Relaxed structures: amorphous SiO2/HfO2 with an oxide layer of 50% Ag and 50% Ti

Each slab has the added oxide between SiO2 below and HfO2 above. Learned potentials melted, quenched and relaxed it. DFT then relaxed only its middle, for up to 12 steps.

A slab (Ag4Hf24O106Si24Ti4), relaxed in r2SCAN:
162
Lattice="10.5 0 0 0 10.5 0 0 0 29" pbc="T T F"
O 0.125 0.099 5.448
O 0.422 7.996 5.505
O 2.744 9.601 5.655
O 8.546 9.056 5.752
O 8.246 1.367 5.872
Si 1.164 9.407 5.913
O 8.871 6.288 6.015
O 7.656 3.997 6.056
Si 9.131 0.048 6.154
Si 9.46 7.758 6.235
O 4.395 0.877 6.604
O 6.388 6.367 6.592
O 4.925 8.612 6.67
Si 7.702 5.45 6.791
Si 3.871 9.848 6.84
Si 7.792 2.586 6.862
O 3.899 6.18 7.312
O 3.931 3.467 7.416
Si 5.206 7.167 7.352
O 6.352 2.299 7.516
O 1.158 9.436 7.525
Si 4.771 2.083 7.648
O 9.299 10.493 7.784
O 9.624 7.905 7.871
O 8.867 2.793 8.073
Si 3.706 4.853 8.248
Si 10.282 9.322 8.331
O 7.91 5.144 8.396
O 3.472 9.816 8.427
O 2.251 5.004 8.946
O 5.641 7.363 8.917
O 4.45 1.598 9.161
Si 8.786 3.986 9.184
O 10.295 4.416 9.424
Si 4.388 0.03 9.561
O 4.677 5.112 9.614
O 5.943 10.069 9.805
O 10.449 9.531 9.897
Si 1.246 4.454 10.114
Si 5.335 6.521 10.249
O 8.063 3.388 10.512
O 1.677 3.023 10.814
O 3.606 10.154 10.899
O 6.694 6.211 11.039
O 9.816 7.329 11.083
O 4.352 7.502 11.16
Si 9.704 8.913 11.191
O 8.127 9.263 11.202
Si 6.759 10.104 11.226
O 1.048 5.459 11.36
O 7.264 1.114 11.504
O 9.95 1.909 11.63
Si 8.364 2.301 11.694
Si 4.121 8.956 11.875
Si 0.976 2.271 12.118
Si 10.271 6.157 12.083
Ag 4.471 4.295 12.157
O 8.935 5.254 12.258
O 5.636 9.529 12.326
O 0.075 9.404 12.448
O 1.738 0.894 12.546
Si 7.377 5.808 12.49
O 2.8 8.931 12.87
Si 1.458 9.899 13.122
O 8.088 2.767 13.206
O 6.379 4.8 13.198
O 3.304 5.739 13.297
O 7.646 7.18 13.344
O 1.094 3.242 13.415
O 0.383 6.695 13.493
Ti 2.139 6.481 14.214
O 9.622 1.198 14.676
Si 8.631 2.508 14.694
O 1.123 9.81 14.717
Ag 6.759 0.04 15.019
O 5.433 7.712 15.044
Ti 7.229 7.315 15.114
Ti 0.885 3.527 15.249
O 9.607 3.726 15.181
Ag 5.736 4.371 15.295
O 2.842 7.769 15.354
O 1.674 5.178 15.551
Ag 10.032 6.945 15.598
O 7.44 2.174 15.718
O 1.508 1.828 15.831
O 8.017 8.809 15.796
Ti 0.263 0.429 15.871
O 7.802 5.786 15.863
Si 4.242 7.31 16.026
O 4.158 5.777 16.503
O 9.282 0.372 17.362
O 1.149 3.646 17.439
O 1.232 0.034 17.532
O 4.29 8.1 17.454
O 6.649 0.216 17.625
O 3.686 3.513 17.637
O 6.467 3.816 17.586
O 3.736 0.285 17.684
O 8.964 3.721 17.748
Hf 2.462 5.247 17.69
O 6.701 7.273 17.674
O 9.294 7.26 17.701
O 1.674 7.195 17.754
Hf 2.476 1.91 17.929
Hf 7.652 2.074 17.851
Hf 7.768 5.469 17.935
Hf 7.78 8.988 17.903
Hf 2.52 9.02 18.071
Hf 5.175 0.254 19.144
Hf 5.093 3.785 19.119
Hf 10.335 0.205 19.177
Hf 10.354 3.687 19.157
Hf 0.082 7.132 19.206
Hf 5.24 7.272 19.168
O 1.014 1.922 19.324
O 6.223 2.031 19.328
O 1.066 5.333 19.304
O 6.291 5.507 19.418
O 3.745 5.571 19.391
O 6.286 9.011 19.429
O 1.025 8.986 19.48
O 8.954 1.888 19.566
O 3.71 1.972 19.63
O 9.047 5.504 19.616
O 8.97 9.12 19.561
O 3.731 8.981 19.665
O 4.872 0.241 21.264
O 10.124 0.242 21.275
O 4.872 3.748 21.268
O 10.123 3.745 21.276
O 4.872 7.241 21.265
O 10.125 7.239 21.275
O 2.345 0.241 21.461
O 7.597 0.242 21.465
O 2.343 3.745 21.456
O 7.598 3.743 21.466
O 2.342 7.238 21.462
O 7.596 7.242 21.468
Hf 3.461 1.994 21.743
Hf 3.463 5.492 21.748
Hf 3.46 8.99 21.745
Hf 8.714 1.992 21.756
Hf 8.714 5.494 21.759
Hf 8.712 8.992 21.758
Hf 6.122 0.241 22.85
Hf 0.88 0.24 22.856
Hf 0.88 3.741 22.857
Hf 6.126 3.742 22.853
Hf 0.877 7.239 22.86
Hf 6.122 7.242 22.854
O 4.83 1.993 23.218
O 10.084 1.992 23.23
O 4.828 5.501 23.227
O 10.082 5.498 23.236
O 4.829 8.993 23.218
O 10.085 8.993 23.229
O 2.027 1.994 23.273
O 7.271 1.992 23.277
O 2.026 5.487 23.28
O 7.27 5.49 23.281
O 2.027 8.989 23.279
O 7.271 8.992 23.281

A slab (Ag4Hf24O106Si24Ti4), relaxed in r2SCAN:
162
Lattice="10.5 0 0 0 10.5 0 0 0 29" pbc="T T F"
O 7.008 1.477 5.381
O 7.602 4.289 5.414
O 7.91 9.407 5.467
O 3.692 1.853 5.582
O 8.846 6.849 5.64
O 3.615 4.779 5.682
O 2.352 7.379 5.757
O 5.194 10.15 5.785
O 0.074 8.82 5.99
Si 6.789 10.482 6.026
O 2.514 9.981 6.083
Si 7.038 2.917 6.151
Si 9.007 8.393 6.192
Si 3.836 0.393 6.335
Si 3.943 3.288 6.336
Si 7.943 5.652 6.287
Si 2.973 6.073 6.504
Si 1.629 8.667 6.478
O 6.534 6.389 6.599
O 5.534 3.272 6.692
O 8.116 2.613 7.317
O 1.665 5.462 7.255
O 4.109 6.675 7.51
O 2.869 3.189 7.566
O 6.96 10.434 7.646
O 8.678 5.124 7.651
O 8.649 8.45 7.791
O 3.984 0.674 7.941
O 0.127 3.354 7.869
Si 5.672 6.67 7.93
Si 1.584 4.051 8.034
O 1.655 8.47 8.104
Si 9.042 3.619 8.165
O 6.181 8.06 8.626
Si 7.398 9.168 8.567
O 5.913 5.393 8.898
Si 3.784 0.651 9.529
O 1.712 4.383 9.613
Si 1.488 9.111 9.563
O 8.869 3.64 9.757
O 10.467 9.55 9.839
O 2.344 10.463 9.807
O 3.671 2.181 9.979
O 7.859 9.459 10.062
O 9.021 1.223 10.225
O 4.902 10.453 10.506
Si 5.989 5.269 10.554
O 1.998 8.047 10.642
Si 9.205 10.182 10.587
Si 9.36 2.631 10.921
O 5.529 3.747 10.918
O 7.474 5.75 11.023
Si 1.298 4 11.124
O 0.491 2.537 11.214
Si 4.182 2.929 11.312
O 4.801 6.025 11.405
O 0.051 4.954 11.593
O 2.79 3.684 11.82
Ti 9.058 6.209 11.965
O 10.385 7.465 12.03
Si 5.161 0.231 12.122
Si 1.483 7.619 12.122
O 8.485 2.939 12.237
O 9.298 10.083 12.195
O 4.735 1.808 12.353
Ag 1.591 0.368 12.457
O 2.349 6.282 12.459
O 6.698 10.38 12.551
Si 3.94 6.068 12.791
O 7.932 7.926 12.869
Si 8.014 9.514 13.063
O 4.2 9.955 13.119
O 1.831 8.7 13.268
O 8.661 5.384 13.504
Si 8.464 3.754 13.637
O 4.557 7.306 13.596
O 3.91 4.875 13.947
Ag 6.703 6.748 14.326
O 7.017 3.627 14.364
O 9.653 3.263 14.562
Hf 3.473 8.738 14.566
O 8.287 10.05 14.597
Ag 6.043 0.373 15.247
O 2.655 10.347 15.418
Hf 2.931 5.014 15.646
O 2.67 7.063 15.747
O 5.231 8.829 15.816
O 0.817 5.33 15.973
O 0.113 9.01 16.036
Ti 9.524 10.414 15.964
O 0.136 1.396 16.065
O 2.091 3.142 16.135
Hf 6.558 3.913 16.233
Hf 10.435 3.53 16.365
Hf 2.111 1.175 16.644
O 5.883 2.091 16.574
O 6.435 6.046 16.623
Hf 0.666 7.238 16.735
O 4.423 4.529 16.926
O 8.389 3.864 17.038
Ti 5.993 7.813 17.076
O 8.661 0.218 17.476
O 9.458 6.924 17.628
O 3.85 0.887 17.765
O 4.603 7.236 18.182
O 7.142 8.477 18.275
Ti 5.371 1.861 18.38
O 10.47 3.718 18.38
O 1.374 0.635 18.468
O 1.575 7.451 18.46
O 6.335 3.516 18.639
Hf 5.33 5.312 18.631
O 6.36 0.64 19.132
Hf 8.586 4.011 19.174
O 7.106 5.816 19.28
Hf 8.52 7.312 19.299
Hf 8.278 0.307 19.409
Hf 3.117 7.417 19.548
Hf 2.942 0.523 19.561
Ag 1.589 3.787 19.752
O 4.088 2.132 19.945
O 8.948 2.124 19.92
O 3.912 5.593 19.999
O 9.476 5.61 20.048
O 9.222 9.13 20.006
O 3.768 9.232 19.966
O 2.743 3.902 21.646
O 7.992 3.892 21.647
O 2.742 7.41 21.649
O 2.743 0.408 21.653
O 7.992 0.391 21.652
O 7.992 7.394 21.65
O 0.022 0.401 21.848
O 5.272 0.399 21.845
O 0.021 3.898 21.848
O 5.271 3.899 21.842
O 0.02 7.404 21.849
O 5.271 7.402 21.844
Hf 4.156 2.149 22.131
Hf 9.408 2.148 22.134
Hf 9.409 5.648 22.133
Hf 4.16 5.651 22.128
Hf 4.155 9.151 22.135
Hf 9.405 9.151 22.137
Hf 1.492 0.404 23.239
Hf 6.741 0.394 23.236
Hf 1.497 3.901 23.234
Hf 6.744 3.894 23.232
Hf 1.494 7.404 23.236
Hf 6.743 7.394 23.235
O 8.037 2.142 23.605
O 2.79 2.157 23.608
O 8.041 5.638 23.605
O 2.793 5.654 23.6
O 8.037 9.139 23.61
O 2.788 9.155 23.609
O 5.595 2.147 23.659
O 0.347 2.153 23.664
O 5.599 5.647 23.656
O 0.352 5.653 23.659
O 5.594 9.147 23.663
O 0.345 9.156 23.665

A slab (Ag4Hf24O106Si24Ti4), relaxed in r2SCAN:
162
Lattice="10.5 0 0 0 10.5 0 0 0 29" pbc="T T F"
O 0.666 5.363 5.346
O 9.705 2.914 5.428
O 2.442 7.147 5.716
O 4.953 0.424 5.787
O 10.183 0.298 5.855
O 7.594 1.298 5.866
O 0.193 8.203 5.952
O 2.316 9.972 5.953
Si 9.18 1.547 6.205
Si 10.303 4.247 6.162
O 4.221 5.457 6.194
Si 0.956 6.766 6.17
O 5.508 2.968 6.322
O 4.506 8.368 6.415
Si 0.749 9.684 6.418
Si 6.073 1.426 6.469
O 6.653 5.391 6.46
Si 3.874 9.891 6.489
O 9.153 5.271 6.621
Si 3.725 6.947 6.652
Si 5.353 4.503 6.839
O 0.578 3.699 7.483
Si 7.882 5.614 7.465
O 9.308 1.839 7.803
O 0.909 6.389 7.769
O 6.154 0.969 8.035
O 7.91 7.113 8.116
O 0.769 9.697 8.052
O 3.804 10.355 8.054
O 3.369 6.848 8.248
O 5.13 4.514 8.46
Si 10.492 2.656 8.579
O 7.689 4.542 8.686
Si 4.909 0.551 9.003
O 1.204 1.643 8.956
Si 2.011 6.292 8.954
Si 0.886 0.104 9.395
O 2.481 4.839 9.568
Si 6.155 4.95 9.607
Si 7.851 7.289 9.75
O 4.408 1.781 9.935
O 9.74 2.963 9.98
O 7.836 8.857 10.03
O 6.479 6.456 10.1
O 5.559 10.022 10.094
O 1.517 7.157 10.206
O 10.041 0.281 10.283
O 7.674 1.054 10.445
O 1.971 9.992 10.389
O 8.988 6.628 10.721
Si 7.043 10.069 10.744
Si 9.195 1.576 10.798
O 5.064 4.531 10.81
Si 3.411 4.568 10.905
Si 4 1.88 11.523
O 2.887 3.114 11.467
Si 1.874 6.985 11.789
Ag 0.449 3.905 11.939
O 2.906 5.721 11.95
Si 2.318 9.93 11.985
O 3.637 0.406 12.053
O 9.322 2.056 12.296
Si 9.309 6.589 12.333
O 2.606 8.33 12.277
O 7.103 9.849 12.344
O 0.449 6.595 12.492
O 5.012 2.459 12.643
Ag 7.177 2.227 12.801
O 8.796 5.129 12.927
O 8.613 7.829 13.069
O 1.35 10.451 13.108
Si 7.938 9.227 13.623
Ag 0.616 1.932 13.783
O 9.017 10.284 14.215
Si 8.83 4.388 14.432
Ti 4.729 2.75 14.541
O 10.446 4.156 14.677
O 8.188 2.938 14.833
O 6.903 8.96 14.83
Ag 2.723 9.893 14.906
O 5.415 4.301 15.088
O 0.376 8.606 15.059
O 5.838 1.48 15.165
O 3.135 2.442 15.28
O 8.166 5.439 15.451
O 2.827 7.362 15.791
Ti 10.102 10.131 15.785
O 0.624 1.114 15.977
Hf 7.363 1.752 16.35
O 5.728 7.04 16.351
Ti 0.31 4.496 16.481
Hf 6.499 5.211 16.52
Ti 1.139 7.746 16.457
O 0.172 6.25 16.685
O 8.492 0 16.816
Hf 6.517 8.877 16.756
Hf 2.269 1.711 17.02
O 3.226 10.496 17.068
O 1.807 3.886 17.344
O 6.789 3.342 17.405
Hf 3.874 6.996 17.402
O 0.371 9.242 17.432
O 6.165 0.272 17.491
O 9.732 3.725 17.659
O 4.604 5.156 17.818
O 4.838 8.615 18.038
O 7.668 5.699 18.328
O 2.139 7.501 18.294
O 7.72 8.449 18.315
O 4.025 2.015 18.507
O 1.194 1.746 18.767
O 8.283 1.847 18.815
Hf 4.373 10.457 18.793
Hf 7.967 10.464 19.033
Hf 7.99 3.752 19.147
Hf 0.862 3.541 19.267
Hf 4.391 3.78 19.265
Hf 0.947 8.812 19.337
O 10.136 7.228 19.505
Hf 8.304 7.064 19.63
O 2.689 9.864 19.816
O 6.194 4.303 19.934
O 2.62 4.445 19.854
O 9.695 9.9 19.866
O 6.161 10.25 19.916
O 9.661 4.547 19.955
O 0.938 3.287 21.505
O 4.441 3.284 21.501
O 7.939 3.288 21.5
O 0.947 8.537 21.487
O 4.441 8.536 21.498
O 7.94 8.538 21.491
O 0.944 0.567 21.684
O 4.445 0.563 21.697
O 7.942 0.565 21.691
O 0.946 5.812 21.69
O 4.444 5.812 21.691
O 7.944 5.815 21.688
Hf 2.694 4.697 21.984
Hf 6.194 4.698 21.98
Hf 9.692 4.7 21.985
Hf 2.693 9.949 21.976
Hf 6.194 9.95 21.981
Hf 9.693 9.953 21.97
Hf 0.943 2.032 23.085
Hf 4.444 2.035 23.086
Hf 7.944 2.037 23.084
Hf 0.946 7.289 23.073
Hf 4.445 7.283 23.081
Hf 7.945 7.288 23.076
O 9.695 8.583 23.441
O 2.69 0.886 23.505
O 6.196 0.887 23.512
O 9.696 0.888 23.502
O 2.693 3.329 23.46
O 6.191 3.329 23.455
O 9.687 3.333 23.462
O 2.696 6.138 23.506
O 6.195 6.137 23.504
O 9.695 6.143 23.504
O 2.688 8.581 23.451
O 6.197 8.578 23.453

A slab (Ag4Hf24O106Si24Ti4), relaxed in r2SCAN:
162
Lattice="10.5 0 0 0 10.5 0 0 0 29" pbc="T T F"
O 9.567 7.525 5.2
O 6.724 8.22 5.179
O 1.742 6.793 5.656
O 4.538 7.1 5.7
Si 8.147 7.855 5.968
Si 5.357 8.448 6.117
Si 0.199 6.823 6.178
O 7.968 3.675 6.349
O 10.166 5.298 6.428
Si 3.17 6.574 6.428
O 4.016 9.436 6.459
O 6.979 1.038 6.641
O 5.403 3.307 6.629
O 3.407 5.007 6.68
O 7.877 6.436 6.813
O 8.493 9.266 6.75
Si 6.842 2.643 6.977
Si 8.683 5.002 7.034
O 6.141 8.973 7.474
Si 7.304 10.127 7.462
Si 4.506 4.257 7.596
O 0.11 7.643 7.58
O 3.148 7.397 7.833
Si 3.329 9.028 7.908
O 1.824 9.548 8.157
O 5.345 5.358 8.509
O 6.963 2.756 8.587
O 3.683 3.305 8.607
O 8.854 4.557 8.608
Si 0.592 8.653 8.744
O 7.638 0.006 8.988
O 9.391 1.949 9.234
O 4.172 9.455 9.223
O 10.077 9.801 9.228
Si 8.364 3.216 9.354
Si 9.013 0.399 9.709
O 1.009 7.65 9.923
Si 5.376 5.802 10.065
Si 3.88 3.252 10.285
O 4.867 7.271 10.376
O 6.912 5.78 10.561
Si 4.587 8.826 10.632
O 4.275 4.793 10.726
O 8.428 3.756 10.898
O 5.093 2.411 10.997
O 2.514 2.732 11.04
O 5.913 9.633 11.022
O 9.522 6.389 11.098
O 8.528 0.266 11.262
Si 8.272 5.366 11.329
Si 0.51 7.066 11.352
O 3.377 8.84 11.727
O 1.684 0.316 11.79
O 1.502 5.99 11.974
Si 7.147 10.127 11.957
Si 2.252 1.738 12.349
O 0.676 8.42 12.281
Si 1.999 9.36 12.438
Ti 5.35 2.217 12.848
Ag 3.504 6.052 12.846
O 7.548 8.79 12.767
O 6.553 0.783 12.887
O 8.048 5.348 12.918
Ag 9.393 2.314 13.022
Ag 1.065 4.306 13.046
O 3.667 1.545 13.121
O 1.13 2.238 13.44
O 5.59 6.405 13.418
O 5.174 3.935 13.495
O 7.407 2.994 13.816
Ti 6.652 4.957 14.027
O 2.279 9.516 14.026
Hf 6.447 8.045 14.194
O 4.894 9.153 14.553
Si 3.417 9.329 15.19
Si 7.187 2.377 15.309
O 7.264 6.389 15.265
O 5.663 1.827 15.424
O 7.803 8.885 15.543
Ag 1.182 1.189 15.727
O 8.236 1.239 15.724
O 0.111 6.82 16.004
O 3.06 7.957 15.974
O 3.313 0.165 16.12
O 7.278 3.886 16.078
Hf 8.746 7.254 16.319
O 2.541 4.98 16.868
Hf 1.808 6.86 16.983
Hf 7.517 10.319 17.015
Hf 4.666 1.286 17.141
O 5.599 9.698 17.512
Si 7.312 4.57 17.572
O 8.265 5.923 17.813
O 6.599 1.496 17.896
O 5.836 5.071 17.918
O 8.723 8.497 17.909
O 0.825 0.495 18.03
O 3.944 2.985 17.989
O 1.251 8.461 18.201
O 8.805 0.379 18.401
O 0.609 3.502 18.422
O 8.307 3.542 18.417
Ti 2.429 4.295 18.513
Ti 10.197 9.542 18.683
O 1.725 6.028 18.973
O 4.295 0.77 19.123
Si 9.719 3.822 19.222
O 3.832 7.564 19.171
Hf 4.954 9.352 19.419
Hf 5.208 6.097 19.529
O 6.485 7.784 19.576
Hf 0.937 1.524 19.707
Hf 7.703 1.526 19.746
Hf 8.337 6.882 19.822
Hf 4.464 2.558 20.02
O 3.741 4.744 19.984
Hf 1.77 7.82 20.041
O 10.118 7.901 20.021
O 9.671 2.466 20.141
O 2.451 2.679 20.078
O 9.72 5.153 20.11
O 6.388 2.829 20.272
O 6.878 5.385 20.327
O 6.591 10.381 20.288
O 10.375 10.358 20.317
O 2.961 9.532 20.353
O 1.324 1.13 21.892
O 4.835 1.132 21.889
O 8.329 1.137 21.889
O 1.332 6.38 21.884
O 4.827 6.382 21.886
O 8.328 6.385 21.884
O 1.33 3.851 22.08
O 4.828 3.853 22.076
O 8.329 3.858 22.084
O 1.327 9.103 22.081
O 4.828 9.104 22.085
O 8.328 9.108 22.08
Hf 3.079 4.969 22.367
Hf 6.578 4.971 22.366
Hf 10.08 4.969 22.367
Hf 3.078 10.217 22.372
Hf 6.578 10.223 22.374
Hf 10.078 10.223 22.373
Hf 1.328 2.384 23.475
Hf 4.829 2.385 23.471
Hf 8.328 2.385 23.475
Hf 1.327 7.63 23.47
Hf 4.827 7.632 23.473
Hf 8.327 7.635 23.468
O 3.08 1.088 23.841
O 6.582 1.09 23.849
O 10.075 1.089 23.85
O 3.078 6.336 23.842
O 6.577 6.339 23.841
O 10.08 6.339 23.838
O 3.079 3.53 23.897
O 6.576 3.533 23.896
O 10.079 3.532 23.898
O 3.075 8.779 23.9
O 6.578 8.781 23.899
O 10.076 8.78 23.897

A slab (Ag4Hf24O106Si24Ti4), relaxed in r2SCAN:
162
Lattice="10.5 0 0 0 10.5 0 0 0 29" pbc="T T F"
O 8.241 4.316 5.33
O 0.232 5.026 5.449
O 5.349 4.508 5.462
O 10.277 2.437 5.851
O 2.716 5.594 5.863
O 0.695 7.567 5.92
Si 9.689 3.949 6.035
Si 6.854 4.629 6.144
O 0.072 10.287 6.098
O 8.18 1.117 6.292
Si 1.188 6.043 6.267
O 2.595 9.152 6.278
Si 3.985 4.705 6.388
O 5.634 1.477 6.511
Si 9.772 1.103 6.65
O 3.477 3.138 6.627
Si 0.996 9.025 6.586
O 6.851 6.189 6.654
O 5.046 8.304 7.091
Si 7.044 1.832 7.206
Si 4.295 1.884 7.324
O 6.988 3.467 7.296
Si 3.743 9.258 7.428
O 3.729 0.395 7.641
O 4.532 5.652 7.638
Si 5.669 6.847 7.594
O 9.613 4.097 7.663
O 0.929 5.877 7.878
O 0.747 9.041 8.197
O 9.845 1.242 8.301
O 7.288 1.22 8.703
O 4.702 2.615 8.708
Si 10.188 5.199 8.701
O 3.22 8.6 8.821
O 8.946 6.193 8.985
O 6.398 7.083 9.019
Si 8.713 1.478 9.486
O 6.151 4.661 9.482
Si 1.754 8.966 9.485
Si 7.313 5.812 9.61
Si 4.781 3.797 9.809
O 3.279 4.49 9.869
O 0.515 4.553 9.917
O 8.843 3.017 10.072
O 1.723 10.444 10.137
O 1.374 7.834 10.541
Si 1.896 4.04 10.63
O 8.756 0.474 10.75
O 1.887 2.438 10.793
Ag 9.664 7.409 10.896
O 7.907 5.37 11.086
O 4.98 3.29 11.316
Si 1.741 0.937 11.414
Si 8.533 3.85 11.451
Ag 2.968 7.04 11.654
O 1.796 4.767 12.071
Si 9.383 0.129 12.236
O 0.326 0.885 12.232
O 7.449 2.938 12.17
O 2.904 0.509 12.418
O 9.778 4.122 12.41
O 9.589 9.035 12.377
Si 5.895 2.7 12.505
O 5.513 1.198 12.765
O 4.244 6.082 12.938
Si 0.597 4.695 13.185
Ag 1.271 8.584 13.166
Ag 8.163 7.771 13.386
O 8.477 0.583 13.503
O 0.316 6.164 13.807
Hf 4.208 0.174 13.899
O 5.705 3.653 13.852
Ti 5.209 5.484 14.162
O 5.465 9.181 14.239
O 1.124 3.655 14.291
O 6.497 6.78 14.479
O 2.657 9.515 14.737
Si 8.096 1.204 14.959
O 8.623 2.746 14.964
O 3.752 1.809 15.079
O 6.494 1.306 15.285
Si 6.072 8.17 15.338
Ti 1.948 2.447 15.394
O 0.977 0.989 15.593
O 0.01 8.577 15.56
O 4.41 4.766 15.703
Hf 10.473 6.533 15.82
Hf 5.388 2.842 15.911
O 9.11 5.133 15.864
O 7.544 8.626 15.861
Ti 1.419 9.77 16.046
O 8.798 0.459 16.216
Si 8.647 3.677 16.301
O 5.045 7.776 16.49
O 1.615 5.99 16.612
O 2.174 3.189 16.942
O 7.069 3.704 16.852
Ti 8.938 9.092 16.957
Hf 3.144 4.963 17.305
O 9.55 2.992 17.442
O 9.434 7.319 17.518
O 2.497 9.492 17.502
O 0.091 10.068 17.725
O 4.743 3.124 17.8
O 5.303 10.252 17.813
Hf 4.222 8.57 18.192
Hf 9.339 1.209 18.293
O 3.65 6.575 18.376
O 8.152 9.735 18.483
Hf 6.733 3.652 19.043
O 7.573 1.743 19.055
O 7.976 5.135 19.208
O 2.662 4.479 19.256
O 2.538 1.095 19.355
Hf 9.325 6.595 19.438
Hf 1.346 9.99 19.381
Hf 6.395 10.406 19.365
Hf 3.61 2.681 19.523
O 2.637 8.398 19.747
O 0.37 5.509 19.753
O 5.476 8.609 19.828
O 10.471 1.07 19.876
Hf 2.326 6.437 19.945
O 5.251 1.518 19.986
O 5.261 4.505 19.961
O 10.495 8.281 19.966
O 3.822 3.111 21.57
O 9.071 3.104 21.57
O 3.821 6.605 21.569
O 9.07 6.608 21.569
O 3.82 10.104 21.568
O 9.07 10.107 21.571
O 1.101 3.105 21.766
O 6.35 3.106 21.767
O 1.099 6.601 21.766
O 6.349 6.607 21.765
O 1.097 10.104 21.766
O 6.35 10.106 21.766
Hf 5.238 1.355 22.05
Hf 10.486 1.355 22.052
Hf 5.236 4.856 22.053
Hf 10.486 4.853 22.053
Hf 5.236 8.357 22.052
Hf 10.485 8.353 22.052
Hf 2.574 3.105 23.156
Hf 7.823 3.105 23.157
Hf 2.573 6.602 23.156
Hf 7.822 6.606 23.155
Hf 2.572 10.103 23.153
Hf 7.824 10.105 23.157
O 3.87 1.357 23.521
O 9.12 1.358 23.528
O 3.869 4.858 23.528
O 9.117 4.856 23.524
O 3.87 8.355 23.526
O 9.121 8.356 23.528
O 1.429 1.355 23.579
O 6.678 1.355 23.581
O 1.427 4.853 23.582
O 6.676 4.857 23.58
O 1.429 8.353 23.576
O 6.679 8.358 23.579

A slab (Ag4Hf24O106Si24Ti4), relaxed in r2SCAN:
162
Lattice="10.5 0 0 0 10.5 0 0 0 29" pbc="T T F"
O 6.974 1.133 5.33
O 4.211 0.313 5.511
O 9.504 0.503 5.52
O 8.792 3.213 5.52
O 1.548 0.157 5.554
Si 8.408 1.641 5.919
O 10.424 8.464 6.048
Si 5.689 0.572 6.181
Si 2.854 0.858 6.226
O 9.564 5.928 6.168
Si 0.152 10.073 6.214
O 3.076 2.492 6.301
O 7.142 5.053 6.447
Si 8.686 4.574 6.465
O 6.045 9.573 6.675
Si 9.586 7.378 6.945
O 8.088 7.968 7.044
O 4.683 4.481 7.064
O 5.433 1.809 7.217
Si 4.251 2.934 7.363
Si 5.97 5.375 7.511
O 8.391 1.663 7.554
O 5.741 6.997 7.59
Si 6.633 8.383 7.588
O 2.651 0.529 7.837
O 0.215 10.229 7.849
O 0.504 2.255 7.892
O 9.149 4.119 7.959
Si 9.465 2.589 8.355
Si 1.196 0.878 8.471
O 10.138 7.206 8.479
O 3.826 2.789 8.903
O 6.43 4.784 8.946
O 6.766 9.087 9.03
O 9.4 2.145 9.909
O 1.365 0.67 10.005
Si 10.238 7.262 10.087
Si 3.526 3.078 10.44
O 2.085 3.776 10.439
Si 6.118 4.471 10.498
O 0.612 5.971 10.534
O 8.749 7.009 10.645
Si 6.329 9.555 10.564
O 6.854 3.082 10.749
O 0.297 8.707 10.666
O 4.74 9.826 10.846
O 4.556 4.263 10.918
O 7.049 0.452 10.954
Si 0.932 10.13 11.163
O 3.625 1.717 11.301
Si 1.068 4.638 11.328
O 6.521 5.769 11.401
Si 9.779 2.103 11.5
O 6.778 8.37 11.608
Si 7.027 1.852 11.805
O 10.446 3.557 11.759
Si 7.592 6.971 11.753
Si 3.775 0.177 11.879
O 2.331 9.884 11.916
O 10.46 0.668 11.957
O 8.485 2.077 12.437
Ag 4.457 6.496 12.568
O 1.782 5.147 12.675
O 5.985 1.983 12.977
O 8.16 6.618 13.204
O 4.211 0.211 13.422
O 3.297 7.613 13.97
Si 1.201 5.106 14.192
O 0.043 6.235 14.323
Ti 4.969 1.669 14.515
O 0.628 3.671 14.589
Si 8.978 6.653 14.635
Ag 2.496 9.702 14.731
O 3.323 2.392 14.882
O 2.626 5.251 15.062
O 8.828 8.126 15.228
O 5.625 3.42 15.268
Si 3.254 6.85 15.377
O 8.774 2.608 15.597
Ag 10.294 9.587 15.572
O 8.351 5.59 15.709
Ag 7.034 9.406 15.689
O 5.521 0.675 15.924
O 0.87 0.904 15.908
Ti 0.06 2.539 15.922
Hf 7.29 3.806 16.139
O 4.705 6.669 16.066
Ti 3.298 3.623 16.211
O 1.993 7.351 16.262
O 1.774 3.042 16.989
O 4.21 2.838 17.631
O 6.851 5.081 17.727
O 3.328 5.175 17.702
O 7.063 2.518 17.8
O 10.436 5.205 17.765
O 6.933 7.646 17.836
O 7.167 0.005 17.937
O 3.35 0.275 17.876
O 10.105 2.405 17.883
O 10.292 7.699 17.879
Hf 5.294 1.093 17.999
O 10.155 10.479 17.998
Hf 1.474 1.067 18.063
Hf 8.676 6.378 18.068
Hf 1.612 6.522 18.115
Hf 5.125 6.485 18.08
O 3.468 7.716 18.223
Ti 8.642 1.012 18.547
Hf 10.462 3.854 19.336
Hf 3.434 3.828 19.351
Hf 6.85 3.784 19.43
Hf 6.925 8.967 19.411
Hf 10.348 8.986 19.436
Hf 3.401 9.208 19.446
O 8.645 4.899 19.512
O 5.212 10.157 19.472
O 1.693 4.931 19.6
O 5.121 4.954 19.567
O 1.576 10.152 19.558
O 1.707 2.368 19.678
O 5.235 2.346 19.825
O 1.53 7.646 19.848
O 8.633 7.594 19.814
O 8.6 2.353 19.89
O 5.312 7.644 19.876
O 8.634 10.187 19.887
O 3.409 3.522 21.512
O 6.92 3.52 21.515
O 10.416 3.522 21.515
O 3.412 8.769 21.507
O 6.92 8.77 21.509
O 10.415 8.77 21.508
O 3.411 0.993 21.707
O 6.917 0.992 21.704
O 10.413 0.993 21.709
O 3.415 6.242 21.707
O 6.913 6.24 21.703
O 10.412 6.241 21.707
Hf 1.662 2.109 21.998
Hf 5.163 2.106 21.991
Hf 8.665 2.11 21.996
Hf 1.662 7.356 21.989
Hf 5.165 7.356 21.992
Hf 8.664 7.358 21.99
Hf 3.412 4.77 23.099
Hf 6.913 4.772 23.098
Hf 10.412 4.771 23.101
Hf 3.412 10.017 23.094
Hf 6.915 10.021 23.094
Hf 10.413 10.018 23.095
O 1.662 0.664 23.524
O 5.164 0.665 23.516
O 8.663 0.667 23.523
O 1.665 3.474 23.474
O 5.16 3.475 23.462
O 8.668 3.476 23.473
O 1.662 5.918 23.522
O 5.165 5.918 23.524
O 8.659 5.919 23.521
O 1.666 8.721 23.464
O 5.164 8.725 23.462
O 8.666 8.724 23.465
